Relaxed point defects in ThTi2O6 (C2/m)

Each is one defect in a periodic cell, named by the atoms that it adds and removes. Nearby atoms may have rearranged, and its site needn't be the most stable one. Unless it was free, the lattice is the bulk crystal's, which may come from another functional.

O in place of one Th atom (O49Th7Ti16, charge -2), loosely relaxed in r2SCAN+rVV10:
72
Lattice="-9.8229 0 0.0205 3.4052 -7.6284 -6.1477 -3.4052 -7.6284 6.1477" pbc="T T T"
O -0.461 -7.699 -5.426
O 2.035 -7.191 -4.448
O -2.752 -5.819 -4.183
O -2.675 -9.556 -4.116
Ti -4.532 -9.486 -3.79
Ti -4.567 -5.742 -3.795
Ti 0.217 -7.656 -3.709
O -0.177 -5.734 -3.652
O -0.089 -9.576 -3.503
O -4.923 -7.617 -3.482
O -6.33 -9.523 -2.689
O -1.431 -3.821 -2.663
O -6.227 -5.712 -2.463
Ti -6.726 -11.417 -2.426
Ti -6.626 -7.625 -2.448
O -1.324 -7.645 -2.395
Ti -1.833 -5.66 -2.37
Ti -6.761 -3.817 -2.446
Ti -1.825 -9.608 -2.307
O -1.323 -11.545 -2.235
O -8.454 -7.619 -2.082
O -8.494 -11.427 -1.872
O -8.571 -3.839 -1.935
O -3.609 -9.617 -1.847
O -3.587 -5.598 -1.837
O -6.015 -11.375 -0.697
O -6.089 -7.691 -0.693
O -1.024 -5.637 -0.676
O -1.23 -2.116 -0.67
O -1.15 -9.537 -0.563
O -6.182 -3.849 -0.641
O -1.366 -13.523 -0.364
Th -4.958 -13.36 0.019
Th -9.752 -7.605 -0.038
Th -4.947 -5.715 -0.001
Th -5.073 -1.918 -0.032
Th -9.773 -11.53 0.055
Th -4.795 -9.528 0.117
Th -9.654 -3.697 0.102
O -1.093 -14.851 0.269
O -3.704 -11.49 0.648
O -8.342 -1.933 0.643
O -8.497 -13.259 0.667
O -8.65 -9.549 0.653
O -3.757 -7.562 0.674
O -8.526 -5.741 0.655
O -3.882 -3.801 0.766
O -1.267 -7.602 1.833
O -1.282 -11.464 1.916
O -6.225 -9.557 1.914
O -1.318 -3.887 1.9
O -6.159 -5.689 2.006
Ti -3.099 -11.481 2.431
Ti -7.978 -9.534 2.432
O -3.552 -9.537 2.446
O -8.477 -11.416 2.524
O -8.465 -7.635 2.486
Ti -3.035 -7.637 2.496
Ti -7.994 -5.742 2.458
O -8.465 -3.835 2.471
Ti -3.065 -3.846 2.472
O -3.54 -5.727 2.586
O -4.867 -7.643 3.58
O -9.721 -9.54 3.695
Ti -10.238 -7.619 3.729
O -9.689 -5.709 3.655
Ti -5.247 -9.54 3.842
Ti -5.261 -5.842 3.763
O -11.966 -7.644 4.177
O -7.078 -9.527 4.258
O -7.063 -5.783 4.26
O -9.485 -7.597 5.461

O in place of one Th atom (O49Th7Ti16, charge -4), loosely relaxed in r2SCAN+rVV10:
72
Lattice="-9.8229 0 0.0205 3.4052 -7.6284 -6.1477 -3.4052 -7.6284 6.1477" pbc="T T T"
O -0.462 -7.577 -5.398
O 2.635 -7.515 -5.39
O -2.723 -9.337 -4.16
O 2.122 -7.577 -4.096
O -2.669 -5.929 -4.124
Ti -4.552 -9.47 -3.761
Ti 0.276 -7.626 -3.672
Ti -4.505 -5.794 -3.74
O -0.108 -9.538 -3.641
O -0.062 -5.715 -3.515
O -4.943 -7.623 -3.41
O -1.468 -11.427 -2.762
O -1.428 -3.823 -2.672
O -6.275 -9.537 -2.511
Ti -6.776 -11.409 -2.442
Ti -1.826 -9.61 -2.377
Ti -6.697 -7.623 -2.373
O -6.243 -5.714 -2.449
Ti -6.751 -3.822 -2.415
O -1.296 -7.641 -2.32
Ti -1.801 -5.649 -2.348
O -8.581 -11.427 -1.932
O -3.602 -9.68 -1.862
O -8.5 -7.665 -1.861
O -3.589 -5.574 -1.86
O -8.552 -3.791 -1.912
O -1.22 -13.089 -0.788
O -6.141 -11.382 -0.657
O -1.105 -9.693 -0.659
O -1.25 -2.109 -0.732
O -6.063 -7.647 -0.578
O -1.127 -5.616 -0.616
O -6.11 -3.818 -0.633
Th -0.049 -7.645 -0.05
Th -5.088 -13.357 -0.046
Th -4.888 -5.729 0.026
Th -4.958 -1.89 0.016
Th -9.65 -11.597 0.129
Th -4.862 -9.537 0.055
Th -9.697 -3.693 0.099
O -3.685 -7.627 0.611
O -3.751 -3.786 0.634
O -8.229 -13.274 0.663
O -3.807 -11.526 0.678
O -8.666 -9.522 0.68
O -8.674 -5.752 0.672
O -8.373 -1.959 0.675
O -1.286 -11.476 1.914
O -6.241 -9.607 1.894
O -1.289 -7.648 1.87
O -6.255 -5.678 1.877
O -1.294 -3.813 1.907
Ti -3.094 -11.481 2.415
Ti -7.998 -9.524 2.434
O -3.559 -9.54 2.438
Ti -8.006 -5.739 2.427
O -3.564 -5.721 2.436
Ti -3.11 -3.808 2.398
O -8.473 -11.442 2.513
O -8.477 -7.63 2.513
Ti -3.097 -7.636 2.488
O -8.49 -3.829 2.503
O -4.883 -7.627 3.474
O -9.735 -9.551 3.657
Ti -10.269 -7.635 3.719
O -9.743 -5.712 3.701
Ti -5.247 -9.498 3.783
Ti -5.262 -5.749 3.758
O -7.083 -9.47 4.241
O -12.001 -7.622 4.175
O -7.093 -5.772 4.239
O -9.493 -7.664 5.45

O in place of one Th atom (O49Th7Ti16, charge -6), loosely relaxed in r2SCAN+rVV10:
72
Lattice="-9.8229 0 0.0205 3.4052 -7.6284 -6.1477 -3.4052 -7.6284 6.1477" pbc="T T T"
O -0.455 -7.492 -5.355
O -6.118 -6.012 -4.608
O -2.765 -9.446 -4.212
O 2.031 -7.814 -4.22
O -2.556 -6.196 -4.068
Ti -4.483 -5.756 -3.877
Ti -4.602 -9.466 -3.812
O -0.158 -9.581 -3.693
Ti 0.352 -7.669 -3.646
O -4.814 -7.642 -3.305
O 0.022 -5.754 -3.337
O -6.386 -9.518 -2.774
O -1.507 -11.493 -2.733
Ti -6.716 -7.503 -2.686
O -1.427 -3.865 -2.552
Ti -6.785 -11.325 -2.532
Ti -1.854 -9.642 -2.355
Ti -6.788 -3.757 -2.364
Ti -1.839 -5.747 -2.35
O -1.305 -7.733 -2.242
O -6.441 -5.662 -2.116
O -8.571 -11.415 -1.926
O -3.623 -9.709 -1.867
O -8.467 -7.68 -1.851
O -3.655 -5.549 -1.941
O -8.582 -3.668 -1.854
O -5.909 -11.256 -0.901
O -1.275 -13.256 -0.753
O -6.01 -7.786 -0.756
O -1.133 -9.797 -0.653
O -1.41 -2.05 -0.665
O -1.187 -5.721 -0.583
O -6.085 -3.623 -0.622
Th -5.278 -13.348 -0.071
Th -0.025 -7.72 -0.069
Th -5.082 -5.755 -0.122
Th -4.805 -9.515 0.09
Th -9.826 -3.721 0.057
Th -4.746 -1.87 0.136
Th -9.628 -11.807 0.193
O -7.501 -12.761 0.499
O -8.685 -5.75 0.606
O -8.682 -9.631 0.651
O -3.763 -7.539 0.662
O -3.785 -3.932 0.676
O -8.608 -1.891 0.678
O -3.897 -11.617 0.78
O -1.342 -7.676 1.835
O -6.271 -5.742 1.847
O -1.339 -11.443 1.948
O -6.258 -9.686 1.884
O -1.356 -3.911 1.864
Ti -8.046 -9.573 2.392
O -8.503 -7.646 2.404
Ti -8.042 -5.747 2.385
O -8.507 -3.852 2.416
Ti -3.155 -3.919 2.449
Ti -3.108 -11.542 2.462
O -3.597 -9.557 2.453
Ti -3.119 -7.664 2.51
O -8.492 -11.462 2.602
O -3.545 -5.769 2.617
O -9.8 -9.531 3.477
O -4.948 -7.678 3.469
Ti -10.267 -7.646 3.678
O -9.772 -5.74 3.654
Ti -5.303 -9.533 3.776
Ti -5.323 -5.795 3.771
O -7.137 -9.464 4.201
O -11.996 -7.641 4.185
O -7.151 -5.789 4.201
O -9.445 -7.769 5.385

O in place of one Th atom (O49Th7Ti16, charge -1, atomic moments summing to 0.9 μB), loosely relaxed in r2SCAN+rVV10:
72
Lattice="-9.8229 0 0.0205 3.4052 -7.6284 -6.1477 -3.4052 -7.6284 6.1477" pbc="T T T"
O -0.475 -7.81 -5.342
O 2.071 -7.372 -4.562
O -2.757 -5.798 -4.212
O -2.64 -9.568 -4.075
Ti -4.494 -9.514 -3.76
Ti -4.586 -5.769 -3.836
O -0.182 -5.732 -3.676
Ti 0.129 -7.684 -3.6
O -4.909 -7.653 -3.467
O -0.06 -9.593 -3.332
O -6.312 -5.736 -2.684
O -1.402 -3.802 -2.555
O -6.266 -9.527 -2.494
Ti -6.75 -3.849 -2.482
Ti -6.706 -11.436 -2.408
Ti -6.584 -7.602 -2.373
O -1.353 -7.641 -2.378
Ti -1.851 -5.635 -2.372
Ti -1.824 -9.67 -2.254
O -1.316 -11.6 -2.183
O -8.436 -7.604 -2.097
O -8.482 -11.523 -1.866
O -3.622 -5.582 -1.891
O -8.545 -3.876 -1.926
O -3.604 -9.684 -1.82
O -6.004 -11.509 -0.68
O -6.077 -3.962 -0.725
O -1.2 -1.983 -0.652
O -6.06 -7.538 -0.644
O -1.118 -5.656 -0.642
O -1.128 -9.539 -0.543
O -1.6 -13.625 -0.199
Th -5.215 -1.914 -0.085
Th -4.931 -9.538 0.042
Th -9.752 -7.607 -0.015
Th -4.802 -13.395 0.097
Th -9.734 -11.486 0.077
Th -4.72 -5.694 0.086
Th -9.704 -3.666 0.062
O -0.99 -14.759 0.315
O -8.591 -9.541 0.614
O -8.599 -5.697 0.639
O -8.234 -1.991 0.633
O -8.603 -13.318 0.65
O -3.732 -11.416 0.685
O -3.736 -7.673 0.657
O -3.855 -3.665 0.787
O -1.278 -7.665 1.833
O -1.303 -11.412 1.891
O -6.211 -9.566 1.936
O -6.183 -5.644 1.928
O -1.298 -3.759 1.905
O -8.481 -11.414 2.45
Ti -7.968 -9.53 2.434
O -8.462 -7.634 2.416
Ti -8.055 -5.726 2.415
O -3.559 -5.709 2.426
Ti -3.096 -11.426 2.453
Ti -3.042 -7.666 2.485
O -8.47 -3.812 2.482
Ti -3.031 -3.803 2.481
O -3.544 -9.531 2.551
O -9.732 -5.709 3.5
O -4.868 -7.6 3.556
Ti -5.319 -5.81 3.593
O -9.733 -9.546 3.705
Ti -10.245 -7.599 3.701
Ti -5.259 -9.5 3.861
O -11.966 -7.556 4.171
O -7.061 -5.768 4.212
O -7.095 -9.508 4.265
O -9.438 -7.52 5.407

O in place of one Th atom (O49Th7Ti16, charge -3, atomic moments summing to 0.9 μB), loosely relaxed in r2SCAN+rVV10:
72
Lattice="-9.8229 0 0.0205 3.4052 -7.6284 -6.1477 -3.4052 -7.6284 6.1477" pbc="T T T"
O 2.55 -7.572 -5.498
O -0.455 -7.564 -5.387
O -2.731 -9.385 -4.164
O 2.116 -7.601 -4.221
O -2.681 -5.875 -4.13
Ti -4.564 -9.485 -3.774
Ti -4.519 -5.776 -3.746
O -0.115 -9.531 -3.64
Ti 0.184 -7.625 -3.644
O -0.054 -5.723 -3.489
O -4.94 -7.621 -3.423
O -1.436 -11.438 -2.68
O -6.298 -9.526 -2.569
O -1.399 -3.815 -2.603
Ti -6.764 -11.412 -2.454
O -6.267 -5.726 -2.484
Ti -1.848 -9.624 -2.364
Ti -6.647 -7.626 -2.363
Ti -6.742 -3.811 -2.422
O -1.321 -7.639 -2.348
Ti -1.823 -5.633 -2.338
O -8.48 -7.666 -1.961
O -8.565 -11.418 -1.931
O -3.615 -9.684 -1.853
O -3.602 -5.566 -1.851
O -8.538 -3.777 -1.91
O -1.201 -13.155 -0.728
O -6.126 -11.362 -0.674
O -1.253 -2.063 -0.692
O -1.111 -9.648 -0.647
O -6.069 -7.658 -0.606
O -1.128 -5.651 -0.609
O -6.09 -3.824 -0.649
Th -5.102 -13.354 -0.064
Th -0.006 -7.644 -0.044
Th -4.948 -1.89 0.014
Th -9.665 -11.555 0.105
Th -4.833 -9.548 0.092
Th -4.879 -5.721 0.05
Th -9.716 -3.707 0.078
O -3.7 -7.618 0.627
O -8.311 -13.296 0.671
O -3.813 -11.544 0.7
O -8.64 -9.513 0.668
O -8.647 -5.748 0.659
O -3.757 -3.787 0.655
O -8.446 -1.933 0.68
O -1.287 -11.485 1.909
O -6.225 -9.614 1.91
O -1.28 -7.642 1.863
O -6.234 -5.674 1.899
O -1.295 -3.825 1.902
Ti -3.081 -11.477 2.43
Ti -7.987 -9.521 2.431
O -3.551 -9.543 2.44
Ti -7.99 -5.738 2.427
Ti -3.099 -3.817 2.415
O -8.471 -11.436 2.506
O -8.471 -7.626 2.501
Ti -3.081 -7.633 2.495
O -3.555 -5.717 2.456
O -8.484 -3.833 2.494
O -4.874 -7.627 3.49
O -9.726 -9.549 3.646
Ti -10.262 -7.637 3.719
O -9.73 -5.712 3.705
Ti -5.241 -9.489 3.804
Ti -5.25 -5.757 3.795
O -7.076 -9.465 4.243
O -11.992 -7.625 4.181
O -7.08 -5.77 4.249
O -9.488 -7.669 5.451

O in place of one Th atom (O49Th7Ti16, charge -5, atomic moments summing to 0.9 μB), loosely relaxed in r2SCAN+rVV10:
72
Lattice="-9.8229 0 0.0205 3.4052 -7.6284 -6.1477 -3.4052 -7.6284 6.1477" pbc="T T T"
O -0.461 -7.479 -5.345
O -2.764 -9.446 -4.216
O 2.095 -7.587 -4.15
O -2.615 -6.084 -4.066
Ti -4.608 -9.461 -3.817
Ti -4.494 -5.781 -3.823
O -0.127 -9.552 -3.705
Ti 0.385 -7.624 -3.653
O -4.851 -7.639 -3.304
O -0.007 -5.751 -3.302
O -1.473 -11.456 -2.691
O -6.378 -9.54 -2.747
Ti -6.767 -11.398 -2.52
Ti -6.741 -7.649 -2.496
O -1.387 -3.845 -2.48
Ti -1.869 -9.601 -2.367
Ti -6.757 -3.8 -2.413
O -1.338 -7.699 -2.261
O -6.319 -5.73 -2.319
Ti -1.834 -5.732 -2.313
O -8.559 -11.399 -1.93
O -3.633 -9.691 -1.869
O -3.645 -5.539 -1.908
O -8.539 -3.71 -1.859
O -8.506 -7.764 -1.809
O -5.94 -11.278 -0.856
O -1.35 -13.21 -0.725
O -6.055 -7.785 -0.656
O -6.038 -3.68 -0.681
O -1.178 -9.737 -0.63
O -1.468 -2.019 -0.629
O -1.22 -5.707 -0.549
Th -5.261 -13.376 -0.087
Th -5.051 -5.756 -0.105
Th -0.065 -7.688 -0.031
Th -0.026 -3.704 0.011
Th -9.691 -11.691 0.108
Th -4.773 -9.542 0.125
Th -4.723 -1.88 0.139
O -7.596 -12.826 0.424
O -8.682 -9.604 0.628
O -8.687 -5.73 0.594
O -3.763 -7.547 0.679
O -3.782 -3.936 0.692
O -8.614 -1.901 0.676
O -3.903 -11.636 0.803
O -9.299 -13.752 1.123
O -6.263 -5.701 1.85
O -1.335 -11.537 1.927
O -6.252 -9.707 1.888
O -1.356 -7.647 1.861
O -1.341 -3.901 1.873
Ti -8.041 -9.569 2.367
O -8.507 -7.648 2.389
Ti -8.034 -5.741 2.368
O -8.504 -3.853 2.434
O -8.499 -11.49 2.515
Ti -3.103 -11.536 2.482
O -3.591 -9.563 2.461
Ti -3.134 -7.644 2.542
Ti -3.14 -3.891 2.459
O -3.543 -5.755 2.648
O -9.81 -9.565 3.43
O -4.957 -7.669 3.483
Ti -10.272 -7.682 3.682
O -9.779 -5.749 3.662
Ti -5.319 -9.521 3.798
Ti -5.329 -5.774 3.785
O -7.16 -9.481 4.187
O -11.993 -7.693 4.202
O -7.168 -5.791 4.194
O -9.425 -7.797 5.375

O in place of one Th atom (O49Th7Ti16, charge +1, atomic moments summing to 0.8 μB), loosely relaxed in r2SCAN+rVV10:
72
Lattice="-9.8229 0 0.0205 3.4052 -7.6284 -6.1477 -3.4052 -7.6284 6.1477" pbc="T T T"
O -0.383 -7.8 -5.357
O 2.127 -7.314 -4.575
O -2.788 -5.759 -4.265
O -2.671 -9.539 -4.093
Ti -4.62 -5.773 -3.87
O -0.211 -5.725 -3.656
Ti -4.466 -9.508 -3.576
Ti 0.101 -7.66 -3.571
O -4.948 -7.681 -3.513
O -0.072 -9.589 -3.355
O -6.397 -5.762 -2.809
Ti -6.764 -3.833 -2.463
Ti -6.697 -11.45 -2.369
O -6.225 -9.527 -2.357
O -1.395 -7.644 -2.433
Ti -1.913 -5.649 -2.426
O -1.38 -3.803 -2.4
Ti -1.793 -9.68 -2.293
Ti -6.591 -7.606 -2.328
O -1.293 -11.593 -2.224
O -8.448 -7.629 -2.103
O -3.697 -5.631 -1.989
O -8.531 -3.88 -1.892
O -8.472 -11.504 -1.845
O -3.588 -9.688 -1.808
O -5.95 -4.001 -0.788
O -1.212 -1.82 -0.653
O -6.011 -11.534 -0.644
O -1.126 -9.528 -0.576
O -6.024 -7.467 -0.638
O -1.324 -5.756 -0.628
O -1.64 -13.658 -0.184
Th -0.178 -3.732 -0.105
Th -5.11 -1.946 -0.082
Th -9.768 -7.611 0.013
Th -4.781 -13.389 0.061
Th -9.743 -11.46 0.074
Th -4.955 -9.552 0.064
Th -4.569 -5.699 0.095
O -0.887 -14.617 0.38
O -8.675 -13.375 0.607
O -8.598 -9.55 0.605
O -3.742 -11.415 0.715
O -3.688 -7.721 0.683
O -8.74 -5.627 0.654
O -3.705 -3.653 0.749
O -8.411 -2.21 0.767
O -6.189 -5.63 1.847
O -1.318 -11.394 1.889
O -6.205 -9.611 1.947
O -1.249 -7.683 1.864
O -1.245 -3.743 1.956
O -8.489 -11.437 2.405
Ti -7.968 -9.555 2.427
O -8.432 -7.628 2.385
Ti -8.063 -5.747 2.368
O -3.519 -5.701 2.399
Ti -3.084 -11.415 2.467
Ti -3.017 -7.679 2.507
O -8.392 -3.769 2.533
Ti -2.993 -3.798 2.499
O -3.546 -9.541 2.606
O -4.876 -7.561 3.501
Ti -5.333 -5.767 3.484
O -9.683 -5.71 3.532
O -9.709 -9.551 3.7
Ti -10.229 -7.607 3.735
Ti -5.258 -9.431 3.837
O -7.092 -9.479 4.243
O -11.944 -7.567 4.198
O -7.026 -5.734 4.184
O -9.402 -7.563 5.439

O in place of one Ti atom (O49Th8Ti15, charge -2), loosely relaxed in r2SCAN+rVV10:
72
Lattice="-9.8229 0 0.0205 3.4052 -7.6284 -6.1477 -3.4052 -7.6284 6.1477" pbc="T T T"
O 0.154 -7.631 -5.543
O -2.873 -9.488 -4.295
O -2.876 -5.775 -4.293
O 0.691 -7.628 -4.195
O 2.129 -7.647 -4.236
O -0.364 -9.772 -3.754
O -0.368 -5.488 -3.754
Ti -4.64 -9.54 -3.722
O -5.165 -7.63 -3.719
Ti -4.643 -5.729 -3.723
Ti -1.848 -9.449 -2.511
O -1.553 -7.626 -2.479
Ti -1.853 -5.791 -2.504
O -1.39 -11.528 -2.371
O -6.302 -9.548 -2.405
O -6.304 -5.713 -2.408
O -1.39 -3.735 -2.371
Ti -6.742 -11.455 -2.347
Ti -6.838 -7.628 -2.331
Ti -6.742 -3.798 -2.345
O -3.662 -9.541 -1.965
O -3.666 -5.71 -1.963
O -8.543 -11.477 -1.841
O -8.543 -3.782 -1.84
O -8.48 -7.626 -1.731
O -1.225 -9.508 -0.714
O -1.227 -5.749 -0.71
O -1.283 -13.413 -0.62
O -5.966 -11.508 -0.619
O -5.978 -7.631 -0.628
O -5.97 -3.756 -0.614
O -1.277 -1.849 -0.62
Th -0.189 -11.454 -0.042
Th -4.858 -9.539 -0.011
Th -0.058 -7.627 -0.032
Th -4.859 -5.723 -0.008
Th -0.183 -3.81 -0.036
Th -4.701 -13.313 0.148
Th -4.702 -1.95 0.147
O -3.55 -11.337 0.604
O -3.553 -3.924 0.605
O -8.768 -13.293 0.681
O -8.756 -9.59 0.694
O -3.653 -7.632 0.669
O -8.753 -5.67 0.692
O -8.763 -1.962 0.678
O -6.218 -9.556 1.907
O -6.22 -5.713 1.907
O -1.264 -11.476 1.993
O -1.257 -7.634 1.957
O -1.267 -3.789 1.993
Ti -8.021 -9.565 2.41
Ti -3.039 -7.633 2.443
Ti -8.023 -5.709 2.41
Ti -3.077 -11.405 2.481
O -3.57 -9.509 2.508
O -8.446 -7.63 2.477
O -3.572 -5.754 2.504
Ti -3.081 -3.861 2.481
O -8.447 -11.449 2.582
O -8.451 -3.809 2.574
O -9.71 -9.531 3.633
O -9.713 -5.73 3.629
Ti -5.289 -9.522 3.73
O -4.725 -7.631 3.684
Ti -5.291 -5.732 3.728
Ti -10.062 -7.627 3.79
O -7.073 -9.487 4.23
O -7.076 -5.761 4.229
O -11.855 -7.629 4.301
O -9.194 -7.63 5.493
Th -3.398 -7.626 6.105

O in place of one Ti atom (O49Th8Ti15, charge -4), loosely relaxed in r2SCAN+rVV10:
72
Lattice="-9.8229 0 0.0205 3.4052 -7.6284 -6.1477 -3.4052 -7.6284 6.1477" pbc="T T T"
O -0.444 -7.633 -4.973
O -2.805 -5.783 -4.25
O -2.805 -9.483 -4.25
O -7.48 -7.637 -4.104
Ti -4.573 -9.481 -3.653
Ti -4.575 -5.795 -3.652
O -0.209 -9.694 -3.647
O -0.21 -5.568 -3.648
O -4.836 -7.631 -3.343
O -1.442 -11.505 -2.635
O -1.442 -3.754 -2.636
Ti -1.785 -9.508 -2.494
Ti -1.789 -5.735 -2.493
Ti -6.737 -11.453 -2.353
O -6.264 -9.568 -2.38
Ti -6.895 -7.626 -2.397
O -6.264 -5.692 -2.385
Ti -6.737 -3.799 -2.352
O -1.587 -7.627 -2.259
O -3.598 -9.719 -1.916
O -3.6 -5.53 -1.917
O -8.538 -11.496 -1.842
O -8.538 -3.761 -1.841
O -8.47 -7.625 -1.59
O -1.216 -13.21 -0.684
O -1.139 -9.694 -0.723
O -1.144 -5.564 -0.719
O -1.216 -2.051 -0.683
O -6.037 -11.506 -0.596
O -5.91 -7.627 -0.614
O -6.039 -3.756 -0.595
Th -0.244 -7.628 -0.115
Th -4.869 -9.522 -0.022
Th -4.868 -5.733 -0.02
Th -4.694 -13.373 0.123
Th -4.692 -1.893 0.126
Th -9.725 -11.469 0.151
Th -9.723 -3.791 0.154
O -3.563 -7.629 0.634
O -3.64 -11.374 0.654
O -8.759 -9.436 0.746
O -8.759 -5.823 0.748
O -3.638 -3.888 0.655
O -8.773 -13.49 0.785
O -8.769 -1.77 0.784
O -6.233 -9.449 1.889
O -6.232 -5.819 1.89
O -1.261 -11.453 1.974
O -1.241 -7.636 2.002
O -1.261 -3.811 1.975
O -8.483 -11.441 2.446
O -8.482 -3.817 2.448
Ti -3.085 -11.448 2.461
Ti -8.018 -9.513 2.455
O -3.57 -9.484 2.501
Ti -3.036 -7.633 2.474
Ti -8.017 -5.763 2.458
O -3.569 -5.777 2.503
Ti -3.086 -3.818 2.46
O -8.374 -7.631 2.726
Ti -5.285 -9.575 3.687
O -9.723 -9.532 3.66
O -4.808 -7.631 3.743
O -9.723 -5.729 3.661
Ti -5.284 -5.674 3.685
Ti -10.151 -7.626 3.865
O -7.062 -9.72 4.201
O -7.062 -5.535 4.201
O -11.953 -7.628 4.336
O -9.35 -7.633 5.542
O -6.559 -7.632 6.013
Th -3.757 -7.63 6.125

O in place of one Ti atom (O49Th8Ti15, charge -6), loosely relaxed in r2SCAN+rVV10:
72
Lattice="-9.8229 0 0.0205 3.4052 -7.6284 -6.1477 -3.4052 -7.6284 6.1477" pbc="T T T"
O 0.174 -7.557 -6.042
O -2.884 -5.865 -4.311
O -2.809 -9.415 -4.237
O -7.544 -7.535 -4.035
O -0.288 -5.671 -3.758
Ti -4.577 -9.445 -3.657
Ti -4.65 -5.782 -3.715
O -0.287 -9.477 -3.574
O -4.877 -7.596 -3.286
O -1.545 -3.762 -2.878
O -1.347 -11.387 -2.506
O -6.345 -9.564 -2.461
Ti -1.811 -9.445 -2.469
Ti -1.878 -5.686 -2.541
Ti -6.937 -7.647 -2.36
Ti -6.849 -3.756 -2.364
Ti -6.704 -11.438 -2.268
O -6.333 -5.672 -2.347
O -1.677 -7.552 -2.196
O -3.659 -5.429 -1.955
O -3.658 -9.693 -1.907
O -8.639 -3.815 -1.862
O -8.511 -11.196 -1.81
O -8.508 -7.585 -1.525
O -0.834 -1.996 -1.136
O -1.177 -5.45 -0.782
O -1.268 -13.206 -0.69
O -6.055 -3.616 -0.699
O -1.278 -9.574 -0.617
O -5.957 -7.704 -0.602
O -5.997 -11.437 -0.522
Th -5.079 -5.7 -0.153
Th -0.311 -7.524 -0.079
Th -4.702 -13.451 0.038
Th -0.631 -0.025 -0.005
Th -9.839 -11.414 0.084
Th -4.752 -9.492 0.057
Th -4.396 -1.86 0.243
Th -9.91 -3.708 0.289
O -3.606 -11.455 0.589
O -3.603 -7.414 0.667
O -8.901 -13.489 0.772
O -8.872 -9.383 0.762
O -8.78 -5.765 0.792
O -2.121 -2.649 0.871
O -8.896 -1.702 0.865
O -4.119 -4.044 0.983
O -6.308 -9.405 1.79
O -1.315 -11.485 1.938
O -6.237 -5.772 1.898
O -1.243 -7.5 2.054
O -10.978 -4.418 2.23
O -3.59 -9.459 2.304
Ti -3.149 -11.523 2.412
O -8.52 -11.424 2.398
Ti -8.087 -9.505 2.443
Ti -2.898 -3.653 2.379
Ti -3.046 -7.502 2.499
Ti -8.022 -5.752 2.511
O -8.482 -3.787 2.504
O -8.371 -7.608 2.762
O -3.411 -5.686 2.766
O -9.829 -9.507 3.516
Ti -5.274 -9.51 3.507
O -4.865 -7.564 3.616
Ti -5.214 -5.551 3.632
Ti -10.182 -7.645 3.961
O -9.585 -5.767 3.954
O -7.021 -9.692 4.183
O -7.01 -5.448 4.202
O -11.976 -7.647 4.394
O -9.319 -7.797 5.609

O in place of one Ti atom (O49Th8Ti15, charge -1, atomic moments summing to 0.9 μB), loosely relaxed in r2SCAN+rVV10:
72
Lattice="-9.8229 0 0.0205 3.4052 -7.6284 -6.1477 -3.4052 -7.6284 6.1477" pbc="T T T"
O 0.223 -7.633 -5.549
O -2.88 -9.495 -4.287
O 0.683 -7.632 -4.256
O -2.881 -5.769 -4.284
O 2.032 -7.647 -4.24
O -0.364 -9.727 -3.785
O -0.361 -5.535 -3.785
Ti -4.654 -9.537 -3.714
O -5.229 -7.63 -3.74
Ti -4.657 -5.733 -3.716
Ti -1.855 -9.45 -2.507
Ti -1.858 -5.788 -2.502
O -1.376 -11.515 -2.41
Ti -6.751 -11.44 -2.356
O -6.32 -9.533 -2.417
O -1.541 -7.625 -2.437
O -6.328 -5.728 -2.431
Ti -6.751 -3.812 -2.356
O -1.379 -3.749 -2.411
Ti -6.8 -7.626 -2.238
O -3.677 -9.514 -1.967
O -3.68 -5.737 -1.967
O -8.55 -11.462 -1.855
O -8.55 -3.795 -1.855
O -8.466 -7.626 -1.706
O -1.248 -9.538 -0.707
O -1.255 -5.718 -0.701
O -1.238 -13.423 -0.625
O -6.003 -11.456 -0.604
O -5.986 -7.629 -0.57
O -5.996 -3.812 -0.606
O -1.237 -1.84 -0.627
Th -0.116 -7.627 -0.06
Th -0.164 -11.447 -0.037
Th -4.811 -9.531 0.023
Th -4.802 -5.734 0.031
Th -0.16 -3.813 -0.035
Th -4.799 -13.276 0.106
Th -4.801 -1.984 0.102
O -3.57 -11.366 0.591
O -3.595 -7.636 0.645
O -3.564 -3.89 0.59
O -8.729 -13.302 0.663
O -8.776 -9.56 0.722
O -8.777 -5.698 0.723
O -8.73 -1.958 0.665
O -6.22 -9.555 1.916
O -6.22 -5.71 1.917
O -1.267 -11.488 1.987
O -1.226 -7.635 1.97
O -1.267 -3.777 1.988
Ti -8.015 -9.563 2.424
Ti -3.023 -7.635 2.433
Ti -8.015 -5.709 2.424
Ti -3.084 -11.433 2.463
O -3.566 -9.516 2.474
O -8.43 -7.63 2.54
O -3.568 -5.745 2.468
Ti -3.085 -3.829 2.465
O -8.457 -11.455 2.577
O -8.459 -3.804 2.578
O -9.693 -9.543 3.693
Ti -5.275 -9.522 3.729
O -4.705 -7.631 3.662
O -9.695 -5.719 3.691
Ti -5.276 -5.731 3.73
Ti -10.044 -7.626 3.783
O -7.052 -9.493 4.254
O -11.851 -7.629 4.278
O -7.054 -5.755 4.254
O -9.216 -7.629 5.522
Th -13.159 -7.631 6.083
